Relaxed structures: Pm-3m ScAl3(110) on I4/mcm W5Si3(110)

4 cells of ScAl3(110) on 3 of W5Si3(110), with [1-1-1] along [1-1-1]; the film is strained by +4.6% and +1.8% in the plane and −1.1% along its normal. The learned potential PET-MAD placed the film on the substrate, for up to three pairs of terminations. DFT then relaxed up to 6 Å on each side of the interface, with the rest of the substrate held and the rest of the film rigid, and the same atoms of each slab alone.

The strained slab of Pm-3m ScAl3(110) alone (48 Al and 16 Sc atoms), relaxed in r2SCAN+rVV10:
64
Lattice="-2.4627 6.785 0 -12.3133 -6.785 0 0 0 23.04" pbc="T T F"
Al -8.668 -4.209 6.555
Al -11.036 -2.593 6.555
Al -13.593 -0.817 6.555
Al -6.205 -0.817 6.555
Al -8.573 0.799 6.555
Al -1.185 0.799 6.555
Al -3.742 2.575 6.555
Al -6.111 4.191 6.555
Al -11.084 -5.098 7.675
Al -8.621 -1.705 7.676
Al -6.158 1.687 7.676
Al -3.696 5.08 7.675
Sc -11.084 -0.009 7.904
Sc -3.696 -0.01 7.904
Sc -8.621 3.383 7.904
Sc -1.233 3.383 7.904
Al -8.626 -4.243 9.319
Al -11.079 -2.56 9.319
Al -13.551 -0.851 9.319
Al -6.163 -0.851 9.319
Al -8.616 0.833 9.319
Al -1.228 0.832 9.319
Al -3.701 2.541 9.319
Al -6.154 4.225 9.319
Sc -11.083 -5.098 10.732
Sc -8.621 -1.706 10.732
Al -11.084 -0.01 10.735
Al -3.696 -0.01 10.735
Sc -6.158 1.686 10.732
Al -8.621 3.383 10.735
Al -1.233 3.383 10.735
Sc -3.695 5.079 10.732
Al -8.626 -4.247 12.206
Al -11.079 -2.558 12.202
Al -13.551 -0.855 12.206
Al -6.163 -0.855 12.206
Al -8.616 0.834 12.202
Al -1.228 0.834 12.202
Al -3.7 2.538 12.206
Al -6.153 4.227 12.202
Al -11.085 -5.098 13.625
Al -8.622 -1.705 13.625
Sc -11.086 -0.009 13.571
Sc -3.699 -0.009 13.571
Al -6.16 1.688 13.625
Sc -8.624 3.384 13.571
Sc -1.236 3.384 13.571
Al -3.697 5.08 13.625
Al -8.607 -4.264 15.118
Al -11.1 -2.536 15.12
Al -13.533 -0.872 15.118
Al -6.145 -0.872 15.118
Al -8.637 0.856 15.12
Al -1.25 0.856 15.12
Al -3.682 2.521 15.118
Al -6.175 4.249 15.12
Sc -11.088 -5.096 16.468
Sc -8.625 -1.704 16.468
Al -11.087 -0.007 16.461
Al -3.699 -0.007 16.461
Sc -6.163 1.689 16.468
Al -8.624 3.385 16.461
Al -1.237 3.385 16.461
Sc -3.7 5.081 16.468

The interface (48 Al, 16 Sc, 36 Si and 60 W atoms), relaxed in r2SCAN+rVV10:
160
Lattice="-2.4627 6.785 0 -12.3133 -6.785 0 0 0 38.4" pbc="T T F"
Si -13.549 0.006 7.026
Si -11.088 0.001 7.031
Si -8.623 0.006 7.026
Si -6.163 0.001 7.031
Si -3.698 0.006 7.026
Si -1.238 0.001 7.031
W -12.312 -4.757 8.137
Si -9.853 -3.392 8.126
W -12.317 -2.023 8.139
W -7.392 -2.023 8.139
W -9.85 2.028 8.137
W -4.924 2.028 8.137
Si -7.391 3.393 8.126
Si -2.465 3.393 8.126
W -4.929 4.762 8.139
W -9.85 -1.05 9.083
W -4.925 -1.05 9.083
W -12.313 1.05 9.083
W -7.388 1.05 9.083
W -2.463 1.05 9.083
W -2.462 5.735 9.083
Si -12.313 -5.689 10.469
W -13.543 -3.392 10.513
W -11.082 -3.392 10.515
W -8.618 -3.392 10.513
W -6.157 -3.392 10.515
Si -12.31 -1.097 10.469
Si -7.385 -1.097 10.469
Si -2.459 -1.097 10.469
Si -9.85 1.096 10.469
Si -4.925 1.096 10.469
W -6.155 3.393 10.513
W -3.695 3.393 10.515
W -9.848 -1.001 11.835
W -4.923 -1.001 11.835
W -12.313 0.999 11.835
W -7.387 0.999 11.835
W -2.462 0.999 11.835
W -2.46 5.784 11.835
Si -9.851 -3.393 12.753
Si -7.388 3.393 12.753
Si -2.463 3.392 12.753
W -12.313 -4.756 12.865
W -12.313 -2.029 12.865
W -7.388 -2.029 12.865
W -9.851 2.029 12.865
W -4.925 2.029 12.865
W -4.925 4.756 12.865
Si -13.545 0 13.869
Si -11.082 0 13.869
Si -8.619 0 13.869
Si -6.157 0 13.869
Si -3.694 0 13.869
Si -1.231 0 13.869
W -9.858 -4.768 14.89
W -9.874 -2.034 14.858
W -4.92 -2.031 14.879
W -7.37 2.026 14.87
W -2.454 2.03 14.88
W -2.461 4.753 14.888
Si -12.333 -3.389 14.991
Si -7.389 -3.381 14.951
Si -4.911 3.383 14.985
W -12.319 -5.782 15.933
W -12.314 -0.97 15.914
W -7.376 -1.001 15.912
W -2.442 -1.036 15.912
W -9.87 1.044 15.925
W -4.924 0.986 15.912
W -8.629 -3.336 17.199
Si -9.806 -1.047 17.181
Si -7.445 1.106 17.246
Si -2.453 1.074 17.214
W -8.625 3.36 17.209
W -11.104 -3.372 17.274
Si -4.916 -1.167 17.256
Si -12.289 1.177 17.323
W -6.135 3.362 17.285
W -3.696 3.376 17.295
W -1.227 3.375 17.312
Si -2.485 5.671 17.279
W -12.322 -0.988 18.521
W -4.952 0.909 18.552
W -12.223 -5.768 18.67
W -2.498 -1.022 18.685
W -7.259 -0.898 18.692
W -9.966 0.955 18.781
Si -7.419 -3.279 19.41
W -9.905 -1.912 19.417
W -2.384 1.792 19.485
W -4.848 -2.22 19.571
W -7.39 1.97 19.585
W -2.557 4.822 19.589
W -9.887 -4.629 19.724
Si -4.82 3.139 19.721
Si -12.415 -3.281 19.79
Al -8.544 -0.079 20.992
Al -12.442 -5.548 21.341
Sc -12.3 -0.632 21.283
Sc -5.146 0.026 21.296
Al -4.954 5.103 21.326
Sc -9.863 2.467 21.689
Al -9.845 -2.488 21.842
Sc -2.543 3.091 21.774
Al -7.29 3.825 22.323
Al -10.02 -4.925 22.805
Al -2.57 5.616 22.797
Al -2.61 0.54 22.902
Al -12.339 -3.051 22.992
Al -7.369 -1.566 22.992
Al -5.013 2.229 23.028
Al -10.096 0.176 23.166
Sc -7.517 1.197 24.172
Al -12.485 -0.55 24.345
Al -5.065 -0.453 24.266
Sc -5.047 4.724 24.303
Sc -12.464 -5.554 24.359
Al -7.486 -3.972 24.446
Sc -9.953 -2.312 24.511
Al -2.614 2.963 24.479
Al -7.513 3.76 25.724
Al -9.947 -4.81 25.792
Al -12.442 -3.043 25.817
Al -7.464 -1.339 25.768
Al -2.612 0.395 25.785
Al -5.097 2.088 25.786
Al -2.604 5.479 25.785
Al -9.924 0.314 25.856
Al -12.437 -5.581 27.236
Al -9.974 -2.188 27.236
Al -7.511 1.204 27.236
Al -5.049 4.597 27.236
Sc -7.512 -3.883 27.256
Sc -12.437 -0.491 27.256
Sc -5.049 -0.491 27.256
Sc -2.587 2.902 27.256
Al -9.977 -4.732 28.667
Al -12.435 -3.032 28.671
Al -7.514 -1.34 28.667
Al -9.973 0.36 28.671
Al -2.584 0.36 28.671
Al -5.052 2.053 28.667
Al -7.51 3.753 28.671
Al -2.589 5.445 28.667
Sc -12.436 -5.579 30.082
Sc -9.974 -2.187 30.082
Sc -7.511 1.206 30.082
Sc -5.048 4.598 30.082
Al -7.511 -3.884 30.307
Al -12.436 -0.491 30.307
Al -5.048 -0.491 30.307
Al -2.586 2.901 30.307
Al -9.894 -4.78 31.422
Al -12.506 -2.984 31.425
Al -7.431 -1.388 31.422
Al -10.043 0.408 31.425
Al -2.655 0.408 31.425
Al -4.969 2.004 31.422
Al -7.58 3.801 31.425
Al -2.506 5.397 31.422

The strained slab of Pm-3m ScAl3(110) alone (48 Al and 16 Sc atoms), relaxed in r2SCAN+rVV10:
64
Lattice="-2.4627 6.785 0 -12.3133 -6.785 0 0 0 23.04" pbc="T T F"
Al -12.444 -5.614 6.571
Sc -7.518 -3.918 6.571
Al -9.981 -2.222 6.571
Sc -12.443 -0.526 6.571
Sc -5.055 -0.526 6.571
Al -7.518 1.171 6.571
Sc -2.592 2.867 6.571
Al -5.056 4.563 6.571
Al -9.996 -4.763 7.91
Al -12.427 -3.073 7.911
Al -7.533 -1.371 7.91
Al -9.965 0.319 7.911
Al -2.577 0.319 7.911
Al -5.071 2.022 7.91
Al -7.502 3.712 7.911
Al -2.608 5.414 7.91
Al -7.516 -3.919 9.418
Al -12.441 -0.527 9.418
Al -5.053 -0.527 9.418
Al -2.591 2.865 9.418
Sc -12.441 -5.615 9.45
Sc -9.979 -2.223 9.45
Sc -7.516 1.169 9.45
Sc -5.053 4.562 9.45
Al -9.949 -4.786 10.803
Al -12.469 -3.054 10.805
Al -7.487 -1.393 10.803
Al -10.006 0.339 10.805
Al -2.618 0.339 10.805
Al -5.024 1.999 10.803
Al -7.544 3.731 10.805
Al -2.561 5.392 10.803
Al -12.439 -5.618 12.276
Sc -7.514 -3.92 12.295
Al -9.976 -2.225 12.276
Sc -12.44 -0.528 12.295
Sc -5.052 -0.528 12.295
Al -7.514 1.167 12.276
Sc -2.589 2.865 12.295
Al -5.051 4.56 12.276
Al -9.98 -4.769 13.706
Al -12.437 -3.069 13.711
Al -7.517 -1.377 13.706
Al -9.975 0.324 13.711
Al -2.587 0.324 13.711
Al -5.054 2.016 13.706
Al -7.512 3.716 13.711
Al -2.592 5.408 13.706
Sc -12.439 -5.616 15.121
Sc -9.976 -2.224 15.121
Sc -7.513 1.169 15.121
Sc -5.051 4.561 15.121
Al -7.513 -3.921 15.347
Al -12.439 -0.528 15.347
Al -5.051 -0.528 15.347
Al -2.588 2.864 15.347
Al -9.897 -4.817 16.461
Al -12.508 -3.021 16.465
Al -7.434 -1.425 16.461
Al -10.045 0.371 16.465
Al -2.657 0.371 16.465
Al -4.971 1.968 16.461
Al -7.583 3.764 16.465
Al -2.509 5.36 16.461

The interface (48 Al, 16 Sc, 36 Si and 60 W atoms), relaxed in r2SCAN+rVV10:
160
Lattice="-2.4627 6.785 0 -12.3133 -6.785 0 0 0 38.4" pbc="T T F"
Si -13.544 0.001 6.981
Si -8.618 0.001 6.981
Si -3.693 0.001 6.981
Si -9.846 -3.393 7.927
Si -7.383 3.392 7.927
Si -2.458 3.392 7.927
W -12.283 -4.771 8.035
W -12.348 -2.015 8.036
W -7.423 -2.015 8.036
W -9.821 2.014 8.035
W -4.895 2.014 8.035
W -4.96 4.77 8.036
W -9.943 -1.022 8.92
W -5.018 -1.022 8.92
W -12.217 1.022 8.919
W -7.291 1.022 8.919
W -2.366 1.022 8.919
W -2.555 5.763 8.92
Si -12.294 -5.688 10.33
W -13.547 -3.381 10.346
W -11.074 -3.403 10.342
W -8.622 -3.381 10.346
Si -12.328 -1.095 10.329
Si -7.403 -1.095 10.329
Si -2.478 -1.095 10.329
Si -9.831 1.097 10.33
Si -4.906 1.097 10.33
W -8.612 3.382 10.342
W -6.159 3.404 10.346
W -3.686 3.382 10.342
W -9.848 -1.002 11.672
W -4.922 -1.002 11.672
W -12.313 1.002 11.672
W -7.388 1.002 11.672
W -2.463 1.002 11.672
W -2.46 5.783 11.672
Si -9.851 -3.393 12.592
Si -7.388 3.393 12.592
Si -2.463 3.392 12.592
W -12.313 -4.756 12.705
W -12.313 -2.029 12.705
W -7.388 -2.029 12.705
W -9.851 2.029 12.705
W -4.925 2.029 12.705
W -4.925 4.756 12.705
Si -13.545 0 13.709
Si -11.082 0 13.709
Si -8.619 0 13.709
Si -6.157 0 13.709
Si -3.694 0 13.709
Si -1.231 0 13.709
W -9.851 -4.756 14.713
W -9.851 -2.029 14.713
W -4.925 -2.029 14.713
W -7.388 2.029 14.713
W -2.463 2.029 14.713
W -2.463 4.756 14.713
Si -12.296 -3.395 14.821
Si -7.41 -3.388 14.822
Si -4.926 3.388 14.809
W -2.45 -1.022 15.73
W -9.874 1.008 15.746
W -4.939 0.999 15.732
W -12.305 -5.8 15.769
W -12.296 -1 15.771
W -7.389 -0.997 15.753
Si -2.455 1.065 17.047
W -13.515 -3.416 17.083
W -11.077 -3.385 17.11
W -8.601 -3.382 17.132
W -6.16 -3.39 17.072
Si -9.878 -1.091 17.099
Si -4.948 -1.112 17.079
Si -12.31 1.105 17.144
Si -7.42 1.101 17.091
W -6.147 3.405 17.085
W -3.693 3.383 17.085
Si -2.453 5.648 17.122
W -4.985 1.016 18.429
W -12.27 -5.85 18.527
W -7.414 -0.972 18.527
W -2.513 -1.03 18.488
W -9.813 1.044 18.466
W -12.329 -1.014 18.555
W -2.369 1.947 19.316
W -7.262 2.196 19.344
W -9.724 -1.96 19.419
W -4.979 -1.915 19.433
Si -4.848 3.348 19.445
W -2.401 4.66 19.438
W -9.93 -4.716 19.48
Si -12.284 -3.415 19.46
Si -7.257 -3.381 19.499
Si -1.28 -0.288 20.511
Si -11.036 0.124 20.476
Si -6.321 0.057 20.605
Al -3.809 0.28 20.67
Al -13.503 -0.126 21.087
Sc -8.746 1.102 21.422
Al -8.681 -3.608 21.604
Al -3.386 3.026 21.593
Sc -11.215 -2.174 21.733
Sc -0.803 1.903 21.685
Sc -5.7 4.63 21.666
Al -5.966 -2.919 22.537
Al -6.048 2.017 22.738
Al -8.57 -1.268 22.99
Al -3.455 5.794 23.008
Al -10.751 -4.644 23.057
Al -13.581 -2.643 23.101
Al -10.959 0.425 23.075
Al -3.397 0.441 23.183
Sc -6.025 -0.427 24.308
Al -8.44 1.303 24.331
Sc -8.391 -3.765 24.413
Sc -3.606 3.078 24.401
Al -6.032 4.736 24.447
Al -10.933 -2.031 24.516
Sc -13.391 -0.278 24.456
Al -1.077 1.402 24.495
Al -5.98 -2.913 25.813
Al -8.459 -1.206 25.831
Al -6.03 2.146 25.803
Al -10.908 -4.582 25.888
Al -13.428 -2.863 25.883
Al -10.908 0.487 25.89
Al -3.571 0.497 25.886
Al -3.571 5.623 25.872
Al -8.469 -3.746 27.292
Sc -10.932 -2.048 27.312
Al -13.394 -0.353 27.292
Al -6.006 -0.353 27.292
Sc -8.469 1.344 27.312
Sc -1.081 1.344 27.312
Al -3.543 3.039 27.292
Sc -6.006 4.737 27.312
Al -10.93 -4.589 28.727
Al -13.397 -2.897 28.723
Al -6.009 -2.897 28.723
Al -8.467 -1.197 28.727
Al -10.934 0.495 28.723
Al -3.546 0.495 28.723
Al -6.004 2.196 28.727
Al -3.542 5.588 28.727
Sc -8.468 -3.744 30.137
Sc -13.393 -0.352 30.137
Sc -6.005 -0.352 30.137
Sc -3.543 3.04 30.137
Al -10.931 -2.049 30.363
Al -8.468 1.343 30.363
Al -1.08 1.343 30.363
Al -6.005 4.736 30.363
Al -11 -4.542 31.481
Al -13.314 -2.946 31.478
Al -5.926 -2.946 31.478
Al -8.537 -1.149 31.481
Al -10.851 0.447 31.478
Al -3.463 0.447 31.478
Al -6.075 2.243 31.481
Al -3.612 5.636 31.481
